Relaxed crystal structures

Sr2CaWO6 (I4/m), relaxed in r2SCANh:
{"group": "I4/m", "cell": {"a": 5.744, "c": 8.336}, "sites": [["Sr", "4d", 0, 0.5, 0.25], ["Ca", "2a", 0, 0, 0], ["W", "2b", 0, 0, 0.5], ["O", "4e", 0, 0, 0.2697], ["O", "8h", 0.2098, 0.3365, 0]]}

Sr16Ca7AlTaW7O48 (P1), relaxed in r2SCANh:
{"group": "P1", "cell": {"a": 11.474, "b": 11.598, "c": 11.529, "alpha": 59.83, "beta": 59.95, "gamma": 89.9}, "sites": [["Al", "1a", -0.0024, -0.0013, 0.0034], ["Ca", "1a", 0.5, 0.0003, -0.0003], ["Ca", "1a", 0.0004, 0.5003, -0.0012], ["Ca", "1a", 0.499, 0.4997, 0.0012], ["Ca", "1a", -0.0002, 0, 0.5006], ["Ca", "1a", 0.5, 0.0002, 0.4998], ["Ca", "1a", 0.0005, 0.5, 0.4996], ["Ca", "1a", 0.5001, 0.5005, 0.4988], ["Ta", "1a", 0.7547, 0.7542, 0.4972], ["W", "1a", 0.2439, 0.2439, 0.5057], ["W", "1a", 0.7501, 0.2476, 0.4997], ["W", "1a", 0.25, 0.7528, 0.5005], ["W", "1a", 0.2506, 0.248, -0.0049], ["W", "1a", 0.7521, 0.2461, 0.0044], ["W", "1a", 0.2477, 0.7543, -0.0047], ["W", "1a", 0.7491, 0.7523, 0.0043], ["Sr", "1a", 0.3758, 0.1392, 0.2452], ["Sr", "1a", 0.8853, 0.1372, 0.2446], ["Sr", "1a", 0.3746, 0.6454, 0.2572], ["Sr", "1a", 0.88, 0.6517, 0.2492], ["Sr", "1a", 0.1159, 0.3966, 0.2509], ["Sr", "1a", 0.6196, 0.3897, 0.2561], ["Sr", "1a", 0.1172, 0.8902, 0.2416], ["Sr", "1a", 0.6328, 0.8915, 0.2513], ["Sr", "1a", 0.1186, 0.3489, 0.754], ["Sr", "1a", 0.6268, 0.3622, 0.7379], ["Sr", "1a", 0.1136, 0.8574, 0.7598], ["Sr", "1a", 0.6255, 0.8585, 0.7488], ["Sr", "1a", 0.3677, 0.1074, 0.7524], ["Sr", "1a", 0.8768, 0.1087, 0.7628], ["Sr", "1a", 0.3874, 0.6118, 0.7395], ["Sr", "1a", 0.8818, 0.6061, 0.7441], ["O", "1a", 0.3237, 0.3472, 0.278], ["O", "1a", 0.8216, 0.3472, 0.2722], ["O", "1a", 0.3174, 0.8536, 0.2737], ["O", "1a", 0.862, 0.8801, 0.2364], ["O", "1a", 0.1717, 0.1163, 0.2227], ["O", "1a", 0.6789, 0.1288, 0.2289], ["O", "1a", 0.1715, 0.6407, 0.2241], ["O", "1a", 0.6783, 0.6205, 0.2283], ["O", "1a", 0.144, 0.126, 0.7533], ["O", "1a", 0.6805, 0.1495, 0.7263], ["O", "1a", 0.1822, 0.6527, 0.7264], ["O", "1a", 0.6704, 0.6459, 0.7321], ["O", "1a", 0.3228, 0.3789, 0.7704], ["O", "1a", 0.8287, 0.3566, 0.7757], ["O", "1a", 0.3224, 0.8734, 0.7702], ["O", "1a", 0.8271, 0.8845, 0.7775], ["O", "1a", 0.1051, 0.1265, 0.0171], ["O", "1a", 0.6054, 0.124, 0.0448], ["O", "1a", 0.0936, 0.6336, 0.0439], ["O", "1a", 0.6, 0.6376, 0.0396], ["O", "1a", 0.399, 0.1737, 0.4764], ["O", "1a", 0.9068, 0.1782, 0.4561], ["O", "1a", 0.4054, 0.6791, 0.4549], ["O", "1a", 0.909, 0.673, 0.4643], ["O", "1a", 0.3975, 0.3617, 0.9635], ["O", "1a", 0.905, 0.3694, 0.9537], ["O", "1a", 0.3955, 0.8733, 0.9567], ["O", "1a", 0.8973, 0.8751, 0.9785], ["O", "1a", 0.0945, 0.3227, 0.5368], ["O", "1a", 0.5949, 0.3222, 0.5403], ["O", "1a", 0.0935, 0.8221, 0.5479], ["O", "1a", 0.5964, 0.8299, 0.5256], ["O", "1a", 0.3738, 0.145, 0.9455], ["O", "1a", 0.8792, 0.1241, 0.9738], ["O", "1a", 0.3597, 0.6396, 0.9603], ["O", "1a", 0.8725, 0.6501, 0.9487], ["O", "1a", 0.1412, 0.0904, 0.5397], ["O", "1a", 0.6339, 0.0898, 0.5499], ["O", "1a", 0.1361, 0.592, 0.5479], ["O", "1a", 0.6439, 0.5992, 0.5258], ["O", "1a", 0.1259, 0.3491, 0.0505], ["O", "1a", 0.6364, 0.3574, 0.0419], ["O", "1a", 0.124, 0.8784, 0.0226], ["O", "1a", 0.6269, 0.8557, 0.0552], ["O", "1a", 0.3507, 0.3971, 0.4741], ["O", "1a", 0.865, 0.4085, 0.451], ["O", "1a", 0.3664, 0.9119, 0.4489], ["O", "1a", 0.8618, 0.9118, 0.463]]}

Sr16Ca7TiGeW7O48 (P1), relaxed in r2SCANh:
{"group": "P1", "cell": {"a": 11.541, "b": 11.664, "c": 11.625, "alpha": 59.7, "beta": 59.82, "gamma": 90.06}, "sites": [["Ge", "1a", -0.0266, 0.012, -0.0265], ["Ca", "1a", 0.4974, -0.0014, 0.0027], ["Ca", "1a", 0.0007, 0.5024, -0.0025], ["Ca", "1a", 0.4978, 0.4952, 0.0048], ["Ca", "1a", -0.0056, -0.0029, 0.5058], ["Ca", "1a", 0.5035, 0, 0.4974], ["Ca", "1a", -0.0019, 0.5011, 0.5016], ["Ca", "1a", 0.5051, 0.5081, 0.4936], ["Ti", "1a", 0.7484, 0.7391, 0.5234], ["W", "1a", 0.244, 0.2489, 0.4974], ["W", "1a", 0.7479, 0.2509, 0.4994], ["W", "1a", 0.2506, 0.7545, 0.4988], ["W", "1a", 0.2518, 0.2563, -0.004], ["W", "1a", 0.7432, 0.2534, 0.0056], ["W", "1a", 0.2534, 0.7453, 0.0029], ["W", "1a", 0.7408, 0.746, 0.0043], ["Sr", "1a", 0.3717, 0.1301, 0.2408], ["Sr", "1a", 0.8797, 0.1293, 0.2542], ["Sr", "1a", 0.3715, 0.6501, 0.2558], ["Sr", "1a", 0.8871, 0.6616, 0.2499], ["Sr", "1a", 0.114, 0.3963, 0.2445], ["Sr", "1a", 0.6161, 0.3863, 0.2711], ["Sr", "1a", 0.1032, 0.9052, 0.2409], ["Sr", "1a", 0.6309, 0.8837, 0.2653], ["Sr", "1a", 0.1264, 0.3543, 0.7535], ["Sr", "1a", 0.622, 0.3711, 0.733], ["Sr", "1a", 0.1257, 0.8568, 0.7562], ["Sr", "1a", 0.6174, 0.8554, 0.7396], ["Sr", "1a", 0.3692, 0.1, 0.7612], ["Sr", "1a", 0.8679, 0.1095, 0.7455], ["Sr", "1a", 0.3882, 0.6166, 0.7415], ["Sr", "1a", 0.8895, 0.6143, 0.7363], ["O", "1a", 0.3167, 0.3412, 0.2828], ["O", "1a", 0.8265, 0.3466, 0.2716], ["O", "1a", 0.3124, 0.8591, 0.2755], ["O", "1a", 0.8878, 0.9081, 0.1849], ["O", "1a", 0.1663, 0.1323, 0.2286], ["O", "1a", 0.6867, 0.1206, 0.2222], ["O", "1a", 0.1778, 0.6132, 0.231], ["O", "1a", 0.6896, 0.6285, 0.2212], ["O", "1a", 0.1445, 0.1173, 0.782], ["O", "1a", 0.667, 0.1536, 0.728], ["O", "1a", 0.182, 0.6519, 0.7241], ["O", "1a", 0.6739, 0.6365, 0.7398], ["O", "1a", 0.3399, 0.3858, 0.766], ["O", "1a", 0.8159, 0.3717, 0.7803], ["O", "1a", 0.336, 0.8666, 0.7727], ["O", "1a", 0.8107, 0.8752, 0.7817], ["O", "1a", 0.105, 0.1543, 0.0224], ["O", "1a", 0.6034, 0.1278, 0.0436], ["O", "1a", 0.0977, 0.6338, 0.0424], ["O", "1a", 0.5919, 0.6234, 0.0585], ["O", "1a", 0.3847, 0.1639, 0.4924], ["O", "1a", 0.8987, 0.1737, 0.4712], ["O", "1a", 0.4031, 0.6795, 0.4499], ["O", "1a", 0.9083, 0.6764, 0.4542], ["O", "1a", 0.4093, 0.3568, 0.9675], ["O", "1a", 0.9039, 0.3658, 0.9547], ["O", "1a", 0.4089, 0.8519, 0.9691], ["O", "1a", 0.9126, 0.8884, 0.9479], ["O", "1a", 0.0925, 0.3178, 0.557], ["O", "1a", 0.5956, 0.3272, 0.5317], ["O", "1a", 0.1002, 0.8307, 0.5478], ["O", "1a", 0.6084, 0.8343, 0.5272], ["O", "1a", 0.3606, 0.1363, 0.9628], ["O", "1a", 0.8798, 0.1357, 0.9426], ["O", "1a", 0.3667, 0.6299, 0.9587], ["O", "1a", 0.8747, 0.6556, 0.9436], ["O", "1a", 0.123, 0.0886, 0.5636], ["O", "1a", 0.6335, 0.0951, 0.5449], ["O", "1a", 0.1325, 0.5959, 0.5487], ["O", "1a", 0.6484, 0.6139, 0.5142], ["O", "1a", 0.1469, 0.3759, 0.0311], ["O", "1a", 0.6261, 0.3485, 0.0662], ["O", "1a", 0.1508, 0.8622, 0.035], ["O", "1a", 0.6338, 0.8569, 0.0552], ["O", "1a", 0.3525, 0.3944, 0.4738], ["O", "1a", 0.8631, 0.4078, 0.4534], ["O", "1a", 0.3728, 0.9095, 0.4481], ["O", "1a", 0.8708, 0.905, 0.4567]]}

Sr16Ca7HfGeW7O48 (P1), relaxed in r2SCANh:
{"group": "P1", "cell": {"a": 11.58, "b": 11.728, "c": 11.631, "alpha": 59.53, "beta": 59.88, "gamma": 90.06}, "sites": [["Ge", "1a", -0.033, 0.0026, -0.0142], ["Ca", "1a", 0.4991, -0.0025, 0.0013], ["Ca", "1a", 0.0016, 0.5045, -0.0055], ["Ca", "1a", 0.5009, 0.5, -0.0035], ["Ca", "1a", -0.0035, -0.0005, 0.504], ["Ca", "1a", 0.5, -0.0003, 0.4999], ["Ca", "1a", 0.0026, 0.4994, 0.4988], ["Ca", "1a", 0.5033, 0.5044, 0.4942], ["Hf", "1a", 0.7565, 0.7494, 0.5027], ["W", "1a", 0.246, 0.2505, 0.4921], ["W", "1a", 0.7486, 0.2497, 0.4997], ["W", "1a", 0.2505, 0.7537, 0.4992], ["W", "1a", 0.2516, 0.2552, -0.004], ["W", "1a", 0.7431, 0.2537, 0.0058], ["W", "1a", 0.2541, 0.7447, 0.0031], ["W", "1a", 0.7398, 0.7438, 0.0049], ["Sr", "1a", 0.3753, 0.1332, 0.2374], ["Sr", "1a", 0.8823, 0.1409, 0.2482], ["Sr", "1a", 0.3732, 0.6501, 0.2558], ["Sr", "1a", 0.8874, 0.6536, 0.2486], ["Sr", "1a", 0.1153, 0.3958, 0.2403], ["Sr", "1a", 0.618, 0.3843, 0.2701], ["Sr", "1a", 0.1123, 0.9063, 0.2417], ["Sr", "1a", 0.6229, 0.891, 0.2613], ["Sr", "1a", 0.1225, 0.3459, 0.7575], ["Sr", "1a", 0.6226, 0.3654, 0.7343], ["Sr", "1a", 0.1245, 0.8574, 0.7579], ["Sr", "1a", 0.6185, 0.8559, 0.7397], ["Sr", "1a", 0.3641, 0.099, 0.7654], ["Sr", "1a", 0.8694, 0.1076, 0.7479], ["Sr", "1a", 0.3866, 0.6121, 0.7398], ["Sr", "1a", 0.8911, 0.6129, 0.7336], ["O", "1a", 0.3183, 0.3427, 0.2783], ["O", "1a", 0.829, 0.3518, 0.2694], ["O", "1a", 0.3177, 0.8568, 0.2732], ["O", "1a", 0.875, 0.8946, 0.201], ["O", "1a", 0.1726, 0.138, 0.2267], ["O", "1a", 0.6832, 0.124, 0.2242], ["O", "1a", 0.1835, 0.6071, 0.2291], ["O", "1a", 0.6873, 0.622, 0.222], ["O", "1a", 0.1377, 0.1079, 0.7957], ["O", "1a", 0.6689, 0.1502, 0.7281], ["O", "1a", 0.1817, 0.6564, 0.7235], ["O", "1a", 0.6811, 0.6447, 0.7368], ["O", "1a", 0.334, 0.3792, 0.7671], ["O", "1a", 0.8202, 0.3679, 0.7794], ["O", "1a", 0.3323, 0.873, 0.7745], ["O", "1a", 0.8132, 0.8772, 0.7814], ["O", "1a", 0.1038, 0.1462, 0.0314], ["O", "1a", 0.6045, 0.1275, 0.0431], ["O", "1a", 0.0999, 0.6335, 0.0402], ["O", "1a", 0.5919, 0.625, 0.0556], ["O", "1a", 0.3841, 0.165, 0.4921], ["O", "1a", 0.901, 0.176, 0.4687], ["O", "1a", 0.4033, 0.6792, 0.4539], ["O", "1a", 0.9233, 0.677, 0.4463], ["O", "1a", 0.41, 0.3631, 0.9588], ["O", "1a", 0.9038, 0.3627, 0.9569], ["O", "1a", 0.4088, 0.8511, 0.9698], ["O", "1a", 0.9098, 0.8815, 0.9566], ["O", "1a", 0.0928, 0.3138, 0.5597], ["O", "1a", 0.5945, 0.3222, 0.534], ["O", "1a", 0.1006, 0.8301, 0.5408], ["O", "1a", 0.5964, 0.8329, 0.5269], ["O", "1a", 0.3626, 0.1363, 0.9643], ["O", "1a", 0.8748, 0.1269, 0.954], ["O", "1a", 0.3699, 0.6351, 0.9497], ["O", "1a", 0.8745, 0.6555, 0.942], ["O", "1a", 0.1248, 0.0887, 0.5631], ["O", "1a", 0.6395, 0.0962, 0.5382], ["O", "1a", 0.1359, 0.5939, 0.5494], ["O", "1a", 0.646, 0.598, 0.5197], ["O", "1a", 0.1439, 0.3734, 0.0296], ["O", "1a", 0.6279, 0.3511, 0.06], ["O", "1a", 0.1468, 0.8541, 0.0462], ["O", "1a", 0.6336, 0.8543, 0.0564], ["O", "1a", 0.351, 0.3924, 0.474], ["O", "1a", 0.8622, 0.4056, 0.456], ["O", "1a", 0.3708, 0.9117, 0.4461], ["O", "1a", 0.8795, 0.922, 0.4424]]}

Sr16Ca7NiTiW7O48 (P1), relaxed in r2SCANh:
{"group": "P1", "cell": {"a": 11.495, "b": 11.606, "c": 11.561, "alpha": 59.91, "beta": 60, "gamma": 89.96}, "sites": [["Ni", "1a", 0.0055, 0.008, -0.0084], ["Ca", "1a", 0.4986, 0.001, 0.002], ["Ca", "1a", -0.0009, 0.5005, 0.0021], ["Ca", "1a", 0.5027, 0.4996, 0.0019], ["Ca", "1a", -0.0026, -0.0011, 0.4987], ["Ca", "1a", 0.5022, -0.0023, 0.4985], ["Ca", "1a", -0.0025, 0.4995, 0.5024], ["Ca", "1a", 0.4977, 0.5034, 0.4995], ["Ti", "1a", 0.7578, 0.7457, 0.5194], ["W", "1a", 0.2461, 0.2456, 0.5037], ["W", "1a", 0.7494, 0.2488, 0.5004], ["W", "1a", 0.248, 0.7529, 0.4985], ["W", "1a", 0.2528, 0.2513, -0.0053], ["W", "1a", 0.7512, 0.2459, 0.0031], ["W", "1a", 0.2497, 0.7529, -0.0019], ["W", "1a", 0.7508, 0.7525, 0.0044], ["Sr", "1a", 0.3772, 0.1422, 0.2483], ["Sr", "1a", 0.8878, 0.1489, 0.2364], ["Sr", "1a", 0.3744, 0.6452, 0.2545], ["Sr", "1a", 0.8868, 0.6571, 0.2456], ["Sr", "1a", 0.1193, 0.3963, 0.2521], ["Sr", "1a", 0.6169, 0.393, 0.2572], ["Sr", "1a", 0.1123, 0.8933, 0.2445], ["Sr", "1a", 0.6305, 0.8879, 0.2532], ["Sr", "1a", 0.1194, 0.3503, 0.7541], ["Sr", "1a", 0.6227, 0.3581, 0.7444], ["Sr", "1a", 0.118, 0.8587, 0.755], ["Sr", "1a", 0.6215, 0.858, 0.7591], ["Sr", "1a", 0.3724, 0.1057, 0.7501], ["Sr", "1a", 0.8804, 0.1057, 0.7568], ["Sr", "1a", 0.3734, 0.6085, 0.7552], ["Sr", "1a", 0.8848, 0.6006, 0.7545], ["O", "1a", 0.3245, 0.3486, 0.2764], ["O", "1a", 0.8184, 0.3465, 0.2752], ["O", "1a", 0.3138, 0.8535, 0.2738], ["O", "1a", 0.8674, 0.8894, 0.2179], ["O", "1a", 0.1756, 0.1221, 0.2213], ["O", "1a", 0.6793, 0.1212, 0.2285], ["O", "1a", 0.1716, 0.6343, 0.2267], ["O", "1a", 0.681, 0.6272, 0.2294], ["O", "1a", 0.158, 0.1352, 0.7396], ["O", "1a", 0.6799, 0.1494, 0.7267], ["O", "1a", 0.1756, 0.6518, 0.7264], ["O", "1a", 0.683, 0.6552, 0.7345], ["O", "1a", 0.3248, 0.3846, 0.7696], ["O", "1a", 0.8219, 0.3685, 0.7766], ["O", "1a", 0.328, 0.8675, 0.77], ["O", "1a", 0.8258, 0.8797, 0.7767], ["O", "1a", 0.1076, 0.1383, 0.0176], ["O", "1a", 0.5994, 0.1312, 0.0428], ["O", "1a", 0.0964, 0.6334, 0.0431], ["O", "1a", 0.598, 0.6348, 0.047], ["O", "1a", 0.3997, 0.1706, 0.4712], ["O", "1a", 0.9043, 0.1775, 0.4577], ["O", "1a", 0.4014, 0.6789, 0.4513], ["O", "1a", 0.9004, 0.6707, 0.4589], ["O", "1a", 0.404, 0.3652, 0.9593], ["O", "1a", 0.9041, 0.3661, 0.9594], ["O", "1a", 0.4006, 0.8688, 0.9595], ["O", "1a", 0.9011, 0.8728, 0.9689], ["O", "1a", 0.0963, 0.3247, 0.5366], ["O", "1a", 0.5951, 0.3254, 0.5428], ["O", "1a", 0.0924, 0.8239, 0.5433], ["O", "1a", 0.5969, 0.8152, 0.5244], ["O", "1a", 0.3739, 0.1473, 0.9431], ["O", "1a", 0.8742, 0.137, 0.9585], ["O", "1a", 0.3636, 0.6371, 0.9632], ["O", "1a", 0.8699, 0.646, 0.9539], ["O", "1a", 0.1372, 0.0925, 0.54], ["O", "1a", 0.6308, 0.0897, 0.5523], ["O", "1a", 0.1321, 0.5913, 0.5495], ["O", "1a", 0.6301, 0.6213, 0.5287], ["O", "1a", 0.1327, 0.3578, 0.0477], ["O", "1a", 0.6358, 0.3569, 0.0504], ["O", "1a", 0.1375, 0.8743, 0.0237], ["O", "1a", 0.6312, 0.8604, 0.0495], ["O", "1a", 0.3581, 0.3998, 0.4661], ["O", "1a", 0.8638, 0.4091, 0.4513], ["O", "1a", 0.3644, 0.9087, 0.4522], ["O", "1a", 0.8701, 0.918, 0.4375]]}

Sr16Ca7AlVW7O48 (P1), relaxed in r2SCANh:
{"group": "P1", "cell": {"a": 11.441, "b": 11.537, "c": 11.539, "alpha": 60.1, "beta": 59.97, "gamma": 90.03}, "sites": [["Al", "1a", 0.0018, 0.0145, -0.0154], ["Ca", "1a", 0.4993, -0.0001, 0.001], ["Ca", "1a", -0.0017, 0.4964, 0.0031], ["Ca", "1a", 0.4952, 0.4916, 0.013], ["Ca", "1a", -0.0029, -0.0043, 0.5027], ["Ca", "1a", 0.5068, 0.0001, 0.495], ["Ca", "1a", -0.0042, 0.5, 0.5019], ["Ca", "1a", 0.5033, 0.5058, 0.4965], ["V", "1a", 0.7428, 0.7347, 0.5325], ["W", "1a", 0.2434, 0.2431, 0.507], ["W", "1a", 0.7502, 0.248, 0.4982], ["W", "1a", 0.2507, 0.7539, 0.4985], ["W", "1a", 0.252, 0.25, -0.0071], ["W", "1a", 0.7523, 0.2462, 0.0025], ["W", "1a", 0.2479, 0.7524, -0.0032], ["W", "1a", 0.7515, 0.7541, 0.0018], ["Sr", "1a", 0.3727, 0.1323, 0.2463], ["Sr", "1a", 0.8869, 0.1212, 0.246], ["Sr", "1a", 0.3742, 0.6474, 0.254], ["Sr", "1a", 0.8827, 0.664, 0.2486], ["Sr", "1a", 0.1155, 0.396, 0.2508], ["Sr", "1a", 0.6173, 0.3915, 0.26], ["Sr", "1a", 0.1036, 0.8892, 0.2416], ["Sr", "1a", 0.6468, 0.8844, 0.2518], ["Sr", "1a", 0.1256, 0.3591, 0.7475], ["Sr", "1a", 0.6233, 0.3631, 0.738], ["Sr", "1a", 0.1198, 0.8561, 0.7573], ["Sr", "1a", 0.6191, 0.8563, 0.7519], ["Sr", "1a", 0.3735, 0.1063, 0.7495], ["Sr", "1a", 0.877, 0.1096, 0.7544], ["Sr", "1a", 0.3857, 0.6188, 0.7433], ["Sr", "1a", 0.8848, 0.6047, 0.7496], ["O", "1a", 0.3204, 0.3407, 0.2828], ["O", "1a", 0.8189, 0.3387, 0.2752], ["O", "1a", 0.312, 0.8584, 0.2755], ["O", "1a", 0.8839, 0.9011, 0.2037], ["O", "1a", 0.1648, 0.113, 0.223], ["O", "1a", 0.6853, 0.1219, 0.2248], ["O", "1a", 0.1668, 0.6426, 0.2266], ["O", "1a", 0.6831, 0.6281, 0.2262], ["O", "1a", 0.1473, 0.1289, 0.752], ["O", "1a", 0.6779, 0.1521, 0.7257], ["O", "1a", 0.1803, 0.6459, 0.7266], ["O", "1a", 0.666, 0.6346, 0.7396], ["O", "1a", 0.3321, 0.3887, 0.7673], ["O", "1a", 0.8215, 0.3644, 0.776], ["O", "1a", 0.3337, 0.8584, 0.7679], ["O", "1a", 0.8207, 0.8787, 0.7777], ["O", "1a", 0.1134, 0.1391, 0.0008], ["O", "1a", 0.6042, 0.1258, 0.0432], ["O", "1a", 0.0931, 0.6308, 0.0463], ["O", "1a", 0.599, 0.632, 0.0461], ["O", "1a", 0.3961, 0.1682, 0.481], ["O", "1a", 0.904, 0.1736, 0.4612], ["O", "1a", 0.4059, 0.6808, 0.4489], ["O", "1a", 0.8927, 0.6705, 0.4694], ["O", "1a", 0.3984, 0.3563, 0.9707], ["O", "1a", 0.9065, 0.3717, 0.9497], ["O", "1a", 0.4, 0.8681, 0.9585], ["O", "1a", 0.9032, 0.8817, 0.9636], ["O", "1a", 0.0957, 0.3256, 0.538], ["O", "1a", 0.5963, 0.3264, 0.5369], ["O", "1a", 0.0936, 0.823, 0.5541], ["O", "1a", 0.6136, 0.83, 0.5283], ["O", "1a", 0.374, 0.145, 0.9441], ["O", "1a", 0.8846, 0.1346, 0.956], ["O", "1a", 0.3578, 0.629, 0.9725], ["O", "1a", 0.8737, 0.6492, 0.9499], ["O", "1a", 0.1331, 0.0885, 0.5476], ["O", "1a", 0.6276, 0.0875, 0.5569], ["O", "1a", 0.1331, 0.5951, 0.5446], ["O", "1a", 0.6471, 0.6159, 0.5203], ["O", "1a", 0.1271, 0.3499, 0.0509], ["O", "1a", 0.6339, 0.3525, 0.053], ["O", "1a", 0.1399, 0.8817, 0.0063], ["O", "1a", 0.6287, 0.8572, 0.0538], ["O", "1a", 0.355, 0.3984, 0.4706], ["O", "1a", 0.8662, 0.4097, 0.4472], ["O", "1a", 0.3666, 0.9087, 0.4545], ["O", "1a", 0.86, 0.8904, 0.4712]]}

Sr16Ca7AlNbW7O48 (P1), relaxed in r2SCANh:
{"group": "P1", "cell": {"a": 11.472, "b": 11.597, "c": 11.53, "alpha": 59.84, "beta": 59.95, "gamma": 89.9}, "sites": [["Al", "1a", -0.0019, -0.0004, 0.0024], ["Ca", "1a", 0.4999, 0.0002, 0], ["Ca", "1a", 0.0003, 0.5001, -0.0008], ["Ca", "1a", 0.4987, 0.4992, 0.0023], ["Ca", "1a", -0.0001, 0, 0.5007], ["Ca", "1a", 0.5004, 0.0004, 0.4994], ["Ca", "1a", 0.0004, 0.4998, 0.4998], ["Ca", "1a", 0.5002, 0.5007, 0.4987], ["Nb", "1a", 0.7542, 0.7532, 0.4997], ["W", "1a", 0.2438, 0.2438, 0.506], ["W", "1a", 0.7502, 0.2476, 0.4996], ["W", "1a", 0.2501, 0.753, 0.5003], ["W", "1a", 0.2509, 0.2484, -0.0051], ["W", "1a", 0.7521, 0.2461, 0.0042], ["W", "1a", 0.2477, 0.7542, -0.0046], ["W", "1a", 0.7493, 0.7523, 0.0042], ["Sr", "1a", 0.376, 0.139, 0.2452], ["Sr", "1a", 0.8855, 0.1366, 0.244], ["Sr", "1a", 0.3746, 0.6456, 0.257], ["Sr", "1a", 0.8802, 0.6529, 0.2494], ["Sr", "1a", 0.1159, 0.3967, 0.2509], ["Sr", "1a", 0.6196, 0.3899, 0.2563], ["Sr", "1a", 0.1161, 0.8906, 0.2416], ["Sr", "1a", 0.6344, 0.891, 0.251], ["Sr", "1a", 0.119, 0.3494, 0.7537], ["Sr", "1a", 0.6266, 0.3619, 0.7379], ["Sr", "1a", 0.1141, 0.857, 0.7598], ["Sr", "1a", 0.6249, 0.8584, 0.7496], ["Sr", "1a", 0.3682, 0.1072, 0.7523], ["Sr", "1a", 0.8768, 0.1085, 0.7623], ["Sr", "1a", 0.3871, 0.6121, 0.7397], ["Sr", "1a", 0.8823, 0.6056, 0.7448], ["O", "1a", 0.3232, 0.3466, 0.2786], ["O", "1a", 0.8216, 0.3465, 0.2724], ["O", "1a", 0.3169, 0.8539, 0.2738], ["O", "1a", 0.8639, 0.8819, 0.2335], ["O", "1a", 0.1717, 0.1165, 0.2226], ["O", "1a", 0.6792, 0.1282, 0.2287], ["O", "1a", 0.1714, 0.6403, 0.2243], ["O", "1a", 0.6788, 0.621, 0.2282], ["O", "1a", 0.1442, 0.126, 0.7537], ["O", "1a", 0.6801, 0.1494, 0.7264], ["O", "1a", 0.1818, 0.6522, 0.7265], ["O", "1a", 0.6709, 0.6458, 0.733], ["O", "1a", 0.3234, 0.3796, 0.7701], ["O", "1a", 0.8281, 0.3576, 0.7757], ["O", "1a", 0.3232, 0.8725, 0.77], ["O", "1a", 0.8266, 0.8839, 0.7775], ["O", "1a", 0.1059, 0.1275, 0.0161], ["O", "1a", 0.6054, 0.1242, 0.0446], ["O", "1a", 0.0935, 0.6336, 0.044], ["O", "1a", 0.5997, 0.6371, 0.0405], ["O", "1a", 0.3989, 0.1734, 0.4767], ["O", "1a", 0.9068, 0.178, 0.4567], ["O", "1a", 0.4056, 0.6794, 0.4545], ["O", "1a", 0.9086, 0.6729, 0.464], ["O", "1a", 0.3979, 0.3618, 0.9635], ["O", "1a", 0.905, 0.3693, 0.9538], ["O", "1a", 0.3959, 0.8728, 0.957], ["O", "1a", 0.8978, 0.8754, 0.9773], ["O", "1a", 0.0943, 0.3225, 0.5374], ["O", "1a", 0.595, 0.3223, 0.54], ["O", "1a", 0.0933, 0.822, 0.5482], ["O", "1a", 0.597, 0.8298, 0.5259], ["O", "1a", 0.374, 0.1452, 0.9454], ["O", "1a", 0.8796, 0.1251, 0.9724], ["O", "1a", 0.3598, 0.6391, 0.9607], ["O", "1a", 0.8724, 0.6498, 0.9489], ["O", "1a", 0.1406, 0.09, 0.5407], ["O", "1a", 0.6337, 0.0896, 0.5502], ["O", "1a", 0.1361, 0.5921, 0.5477], ["O", "1a", 0.6439, 0.5997, 0.5259], ["O", "1a", 0.1262, 0.3493, 0.0504], ["O", "1a", 0.636, 0.3569, 0.0429], ["O", "1a", 0.1253, 0.8786, 0.0216], ["O", "1a", 0.6271, 0.8558, 0.055], ["O", "1a", 0.3508, 0.3971, 0.474], ["O", "1a", 0.8649, 0.4085, 0.451], ["O", "1a", 0.366, 0.9117, 0.4496], ["O", "1a", 0.8624, 0.9116, 0.4624]]}
